Relaxed crystal structures

Dy4AsTe3 (Cmmm), relaxed in r2SCAN+rVV10:
{"group": "Cmmm", "cell": {"a": 8.626, "b": 12.097, "c": 4.219}, "sites": [["Dy", "4g", 0.2781, 0, 0], ["Dy", "4j", 0, 0.2674, 0.5], ["As", "2c", 0.5, 0, 0.5], ["Te", "2d", 0, 0, 0.5], ["Te", "4e", 0.25, 0.25, 0]]}

Sc4AsTe3 (P63/mmc), relaxed in r2SCAN+rVV10:
{"group": "P6_3/mmc", "cell": {"a": 4.042, "c": 27.058}, "sites": [["As", "2a", 0, 0, 0], ["Sc", "4f", "1/3", "2/3", 0.0512], ["Te", "4f", "2/3", "1/3", 0.1207], ["Sc", "4f", "1/3", "2/3", 0.1856], ["Te", "2b", 0, 0, 0.25]]}
